Relaxed structures from a DFT study of a free-standing (10-10) film of 6 cation layers cut from wurtzite (P63mc) AlN; bare

They can include metastable forms, forms that only their symmetry keeps from distorting, and reference structures, such as a clean host or a free molecule. Many lattices were held, and may come from another functional. Learned potentials proposed many of the starting structures, and made any amorphous part.

A film (12 Al and 12 N atoms), relaxed in r2SCAN+rVV10:
24
Lattice="3.1017 0 0 0 4.9695 0 0 0 28.2" pbc="T T F"
N 3.095 1.866 6.984
Al 3.095 0.116 7.188
Al 1.544 2.448 7.751
N 1.544 4.345 7.828
N 1.544 1.89 9.626
Al 1.544 0.005 9.663
Al 3.095 2.467 10.505
N 3.095 4.37 10.521
N 3.095 1.89 12.309
Al 3.095 4.965 12.317
Al 1.544 2.477 13.201
N 1.544 4.375 13.206
N 1.545 1.89 14.994
Al 1.545 4.962 14.999
Al 3.095 2.48 15.883
N 3.095 4.375 15.891
N 3.096 1.885 17.679
Al 3.096 4.952 17.695
Al 1.545 2.49 18.537
N 1.545 4.375 18.574
N 1.545 1.86 20.372
Al 1.545 4.932 20.448
Al 3.096 2.601 21.012
N 3.096 4.35 21.216
